Relaxed structures from a DFT study of CF4 adsorbed on W(110)

They can include metastable forms and reference structures, such as a clean host or a free molecule. Learned potentials proposed many of the starting structures, and made any amorphous part.

A slab (CF4W64), relaxed in rev-vdW-DF2 with the first 32 atoms held:
69
Lattice="10.9878 0 0 -3.6626 10.3594 0 0 0 25" pbc="T T F"
W 0 0 6
W 2.747 0 6
W 5.494 0 6
W 8.241 0 6
W -0.916 2.59 6
W 1.831 2.59 6
W 4.578 2.59 6
W 7.325 2.59 6
W -1.831 5.18 6
W 0.916 5.18 6
W 3.663 5.18 6
W 6.41 5.18 6
W -2.747 7.769 6
W 0 7.769 6
W 2.747 7.769 6
W 5.494 7.769 6
W 0.916 1.295 8.243
W 3.663 1.295 8.243
W 6.41 1.295 8.243
W 9.156 1.295 8.243
W 0 3.885 8.243
W 2.747 3.885 8.243
W 5.494 3.885 8.243
W 8.241 3.885 8.243
W -0.916 6.475 8.243
W 1.831 6.475 8.243
W 4.578 6.475 8.243
W 7.325 6.475 8.243
W -1.831 9.064 8.243
W 0.916 9.064 8.243
W 3.663 9.064 8.243
W 6.41 9.064 8.243
W 0 0 10.489
W 2.747 0 10.489
W 5.494 0 10.489
W 8.241 0 10.489
W -0.916 2.59 10.489
W 1.831 2.59 10.489
W 4.578 2.59 10.489
W 7.325 2.59 10.489
W -1.831 5.18 10.489
W 0.916 5.18 10.489
W 3.663 5.18 10.489
W 6.41 5.18 10.489
W -2.747 7.769 10.489
W 0 7.77 10.489
W 2.747 7.77 10.489
W 5.494 7.769 10.489
W 0.916 1.295 12.657
W 3.662 1.295 12.656
W 6.409 1.295 12.655
W 9.157 1.295 12.656
W 0 3.885 12.657
W 2.747 3.885 12.657
W 5.494 3.885 12.656
W 8.241 3.885 12.656
W -0.916 6.475 12.657
W 1.831 6.474 12.657
W 4.578 6.474 12.656
W 7.325 6.475 12.657
W -1.831 9.064 12.657
W 0.915 9.064 12.656
W 3.663 9.064 12.656
W 6.41 9.064 12.655
F 6.679 1.083 16.326
F 8.855 0.909 16.37
F 3.954 9.471 16.351
C 7.708 0.369 16.794
F 7.681 0.372 18.128

A slab (CF4W64), relaxed in rev-vdW-DF2 with the first 32 atoms held:
69
Lattice="10.9878 0 0 -3.6626 10.3594 0 0 0 25" pbc="T T F"
W 0 0 6
W 2.747 0 6
W 5.494 0 6
W 8.241 0 6
W -0.916 2.59 6
W 1.831 2.59 6
W 4.578 2.59 6
W 7.325 2.59 6
W -1.831 5.18 6
W 0.916 5.18 6
W 3.663 5.18 6
W 6.41 5.18 6
W -2.747 7.769 6
W 0 7.769 6
W 2.747 7.769 6
W 5.494 7.769 6
W 0.916 1.295 8.243
W 3.663 1.295 8.243
W 6.41 1.295 8.243
W 9.156 1.295 8.243
W 0 3.885 8.243
W 2.747 3.885 8.243
W 5.494 3.885 8.243
W 8.241 3.885 8.243
W -0.916 6.475 8.243
W 1.831 6.475 8.243
W 4.578 6.475 8.243
W 7.325 6.475 8.243
W -1.831 9.064 8.243
W 0.916 9.064 8.243
W 3.663 9.064 8.243
W 6.41 9.064 8.243
W 0 0 10.488
W 2.747 0 10.489
W 5.494 0 10.489
W 8.241 0 10.489
W -0.916 2.59 10.489
W 1.831 2.59 10.489
W 4.578 2.59 10.489
W 7.325 2.59 10.489
W -1.831 5.18 10.489
W 0.916 5.179 10.489
W 3.663 5.18 10.489
W 6.41 5.18 10.489
W -2.747 7.77 10.489
W 0 7.769 10.489
W 2.747 7.769 10.489
W 5.494 7.769 10.489
W 0.916 1.296 12.656
W 3.663 1.296 12.656
W 6.41 1.295 12.657
W 9.157 1.295 12.657
W 0 3.884 12.657
W 2.747 3.885 12.657
W 5.494 3.885 12.657
W 8.241 3.885 12.657
W -0.916 6.474 12.656
W 1.832 6.474 12.655
W 4.578 6.475 12.657
W 7.325 6.474 12.656
W -1.832 9.065 12.655
W 0.916 9.065 12.656
W 3.663 9.065 12.657
W 6.409 9.064 12.656
F -1.623 8.904 16.292
F -0.726 6.915 16.369
F 0.548 8.688 16.381
C -0.617 8.178 16.792
F -0.669 8.207 18.125

A slab (CF4W64), relaxed in rev-vdW-DF2 with the first 32 atoms held:
69
Lattice="10.9878 0 0 -3.6626 10.3594 0 0 0 25" pbc="T T F"
W 0 0 6
W 2.747 0 6
W 5.494 0 6
W 8.241 0 6
W -0.916 2.59 6
W 1.831 2.59 6
W 4.578 2.59 6
W 7.325 2.59 6
W -1.831 5.18 6
W 0.916 5.18 6
W 3.663 5.18 6
W 6.41 5.18 6
W -2.747 7.769 6
W 0 7.769 6
W 2.747 7.769 6
W 5.494 7.769 6
W 0.916 1.295 8.243
W 3.663 1.295 8.243
W 6.41 1.295 8.243
W 9.156 1.295 8.243
W 0 3.885 8.243
W 2.747 3.885 8.243
W 5.494 3.885 8.243
W 8.241 3.885 8.243
W -0.916 6.475 8.243
W 1.831 6.475 8.243
W 4.578 6.475 8.243
W 7.325 6.475 8.243
W -1.831 9.064 8.243
W 0.916 9.064 8.243
W 3.663 9.064 8.243
W 6.41 9.064 8.243
W 0 0 10.489
W 2.747 0 10.489
W 5.494 0 10.489
W 8.241 0 10.489
W -0.916 2.59 10.489
W 1.832 2.59 10.489
W 4.579 2.59 10.489
W 7.325 2.59 10.489
W -1.832 5.18 10.489
W 0.916 5.18 10.489
W 3.663 5.179 10.489
W 6.41 5.18 10.489
W -2.747 7.77 10.489
W 0 7.77 10.489
W 2.747 7.769 10.489
W 5.494 7.769 10.489
W 0.916 1.294 12.656
W 3.663 1.294 12.656
W 6.41 1.295 12.657
W 9.156 1.295 12.657
W -0.001 3.884 12.656
W 2.748 3.884 12.655
W 5.494 3.885 12.656
W 8.24 3.885 12.657
W -0.916 6.475 12.655
W 1.831 6.475 12.656
W 4.579 6.475 12.656
W 7.325 6.475 12.657
W -1.831 9.064 12.657
W 0.915 9.065 12.656
W 3.663 9.065 12.657
W 6.41 9.065 12.657
F 2.492 4.067 16.326
F 1.622 6.069 16.334
F 0.324 4.314 16.381
C 1.491 4.82 16.793
F 1.526 4.831 18.126

A slab (CF4W64), relaxed in rev-vdW-DF2 with the first 32 atoms held:
69
Lattice="10.9878 0 0 -3.6626 10.3594 0 0 0 25" pbc="T T F"
W 0 0 6
W 2.747 0 6
W 5.494 0 6
W 8.241 0 6
W -0.916 2.59 6
W 1.831 2.59 6
W 4.578 2.59 6
W 7.325 2.59 6
W -1.831 5.18 6
W 0.916 5.18 6
W 3.663 5.18 6
W 6.41 5.18 6
W -2.747 7.769 6
W 0 7.769 6
W 2.747 7.769 6
W 5.494 7.769 6
W 0.916 1.295 8.243
W 3.663 1.295 8.243
W 6.41 1.295 8.243
W 9.156 1.295 8.243
W 0 3.885 8.243
W 2.747 3.885 8.243
W 5.494 3.885 8.243
W 8.241 3.885 8.243
W -0.916 6.475 8.243
W 1.831 6.475 8.243
W 4.578 6.475 8.243
W 7.325 6.475 8.243
W -1.831 9.064 8.243
W 0.916 9.064 8.243
W 3.663 9.064 8.243
W 6.41 9.064 8.243
W 0 0 10.489
W 2.747 0 10.489
W 5.494 0 10.489
W 8.241 0 10.489
W -0.916 2.59 10.489
W 1.831 2.59 10.489
W 4.578 2.59 10.489
W 7.325 2.59 10.489
W -1.831 5.18 10.489
W 0.916 5.179 10.488
W 3.663 5.18 10.489
W 6.41 5.18 10.489
W -2.747 7.769 10.489
W 0 7.769 10.489
W 2.747 7.769 10.489
W 5.494 7.77 10.489
W 0.915 1.295 12.657
W 3.663 1.295 12.657
W 6.409 1.295 12.657
W 9.156 1.295 12.657
W 0 3.884 12.656
W 2.747 3.885 12.657
W 5.494 3.884 12.657
W 8.241 3.884 12.656
W -0.915 6.474 12.655
W 1.832 6.475 12.656
W 4.578 6.475 12.657
W 7.324 6.474 12.656
W -1.831 9.065 12.656
W 0.916 9.065 12.657
W 3.663 9.064 12.657
W 6.409 9.065 12.655
F -1.115 6.574 16.291
F 7.692 6.666 16.343
F -2.123 8.506 16.415
C -2.169 7.226 16.794
F -2.139 7.155 18.126

A slab (CF4W64), relaxed in rev-vdW-DF2 with the first 32 atoms held:
69
Lattice="10.9878 0 0 -3.6626 10.3594 0 0 0 25" pbc="T T F"
W 0 0 6
W 2.747 0 6
W 5.494 0 6
W 8.241 0 6
W -0.916 2.59 6
W 1.831 2.59 6
W 4.578 2.59 6
W 7.325 2.59 6
W -1.831 5.18 6
W 0.916 5.18 6
W 3.663 5.18 6
W 6.41 5.18 6
W -2.747 7.769 6
W 0 7.769 6
W 2.747 7.769 6
W 5.494 7.769 6
W 0.916 1.295 8.243
W 3.663 1.295 8.243
W 6.41 1.295 8.243
W 9.156 1.295 8.243
W 0 3.885 8.243
W 2.747 3.885 8.243
W 5.494 3.885 8.243
W 8.241 3.885 8.243
W -0.916 6.475 8.243
W 1.831 6.475 8.243
W 4.578 6.475 8.243
W 7.325 6.475 8.243
W -1.831 9.064 8.243
W 0.916 9.064 8.243
W 3.663 9.064 8.243
W 6.41 9.064 8.243
W 0 0 10.489
W 2.747 0 10.489
W 5.494 0 10.489
W 8.241 0 10.489
W -0.915 2.59 10.489
W 1.832 2.59 10.489
W 4.579 2.59 10.488
W 7.325 2.59 10.489
W -1.832 5.18 10.489
W 0.916 5.18 10.489
W 3.663 5.179 10.489
W 6.41 5.18 10.489
W -2.747 7.77 10.489
W 0 7.77 10.489
W 2.747 7.769 10.489
W 5.494 7.769 10.489
W 0.916 1.294 12.656
W 3.663 1.294 12.656
W 6.41 1.295 12.657
W 9.156 1.295 12.657
W -0.001 3.885 12.656
W 2.748 3.884 12.655
W 5.495 3.885 12.656
W 8.24 3.885 12.657
W -0.916 6.475 12.655
W 1.831 6.475 12.656
W 4.579 6.475 12.656
W 7.325 6.475 12.657
W -1.831 9.064 12.657
W 0.916 9.065 12.657
W 3.663 9.065 12.657
W 6.41 9.064 12.657
F 2.554 4.003 16.287
F 0.38 4.193 16.363
F 1.633 5.98 16.388
C 1.536 4.71 16.791
F 1.579 4.66 18.123
